Relaxed structures: R-3m PtCoO2(0001) on Pm-3m TaIr3(111)

4 cells of PtCoO2(0001) on 1 of TaIr3(111), with [11-20] along [10-1]; the film is strained by −2.4% and −2.4% in the plane and +1.1% along its normal. The learned potential PET-MAD placed the film on the substrate, for up to three pairs of terminations. DFT then relaxed up to 6 Å on each side of the interface, with the rest of the substrate held and the rest of the film rigid, and the same atoms of each slab alone.

The interface (8 Co, 18 Ir, 16 O, 8 Pt and 6 Ta atoms), relaxed in r2SCAN+rVV10:
56
Lattice="5.4956 0 0 -2.7478 4.7594 0 0 0 38.4" pbc="T T F"
Ir 0.002 1.607 7.511
Ta 2.748 1.584 7.549
Ir -1.356 3.953 7.513
Ir 1.356 3.952 7.512
Ta -0.002 3.174 9.639
Ir 1.374 0.795 9.712
Ir 4.121 0.792 9.71
Ir 2.748 3.173 9.71
Ta 0 0 11.958
Ir 2.748 0 11.958
Ir -1.374 2.38 11.958
Ir 1.374 2.38 11.958
Ir 0.001 1.584 14.203
Ta 2.748 1.586 14.175
Ir -1.374 3.966 14.203
Ir 1.377 3.966 14.203
Ir 1.374 0.791 16.448
Ta 0.004 3.17 16.447
Ir 2.749 3.173 16.448
Ir 4.123 0.792 16.454
Ir -1.352 2.394 18.648
Ir -0.002 4.732 18.648
Ir 1.356 2.389 18.651
Ta -2.747 4.758 18.661
Pt 0.012 1.589 20.889
Pt -1.357 3.955 20.89
Pt 1.377 3.954 20.889
Pt 2.759 1.579 20.972
O 0.007 1.576 23.019
O 2.755 1.58 23.026
O -1.369 3.962 23.019
O 1.385 3.963 23.019
Co 1.377 0.785 24.012
Co 4.133 0.785 24.012
Co 0.007 3.167 24.01
Co 2.755 3.172 24.012
O -1.366 2.374 25.007
O 1.381 2.374 25.007
O -2.741 4.753 25.011
O 0.007 4.753 25.007
Pt -1.366 2.375 27.019
Pt 1.382 2.375 27.019
Pt -2.74 4.755 27.019
Pt 0.008 4.755 27.019
O -1.361 2.378 28.987
O 1.386 2.378 28.987
O -2.735 4.758 28.987
O 0.013 4.758 28.987
Co 0.012 1.585 30.019
Co 2.76 1.585 30.019
Co -1.362 3.965 30.019
Co 1.386 3.965 30.019
O 1.386 0.792 30.919
O 4.134 0.792 30.919
O 0.012 3.172 30.919
O 2.76 3.172 30.919

The strained slab of R-3m PtCoO2(0001) alone (8 Co, 16 O and 8 Pt atoms), relaxed in r2SCAN+rVV10:
32
Lattice="5.4956 0 0 -2.7478 4.7594 0 0 0 23.04" pbc="T T F"
Pt -0.002 1.581 6.543
Pt 2.746 1.581 6.543
Pt -1.376 3.96 6.543
Pt 1.372 3.96 6.543
O -0.005 1.58 8.632
O 2.743 1.58 8.631
O -1.379 3.96 8.631
O 1.369 3.96 8.631
Co 1.368 0.787 9.621
Co 4.116 0.787 9.621
Co -0.006 3.167 9.621
Co 2.742 3.167 9.621
O 1.369 2.373 10.625
O 4.117 2.373 10.625
O -0.005 4.753 10.625
O 2.743 4.753 10.625
Pt 1.371 2.373 12.634
Pt 4.119 2.373 12.634
Pt -0.003 4.753 12.634
Pt 2.745 4.753 12.634
O -1.372 2.376 14.602
O 1.375 2.376 14.602
O -2.746 4.756 14.602
O 0.002 4.756 14.602
Co 0.001 1.583 15.634
Co 2.749 1.583 15.634
Co -1.373 3.963 15.634
Co 1.375 3.963 15.634
O 1.375 0.791 16.534
O 4.123 0.791 16.534
O 0.001 3.17 16.534
O 2.749 3.17 16.534
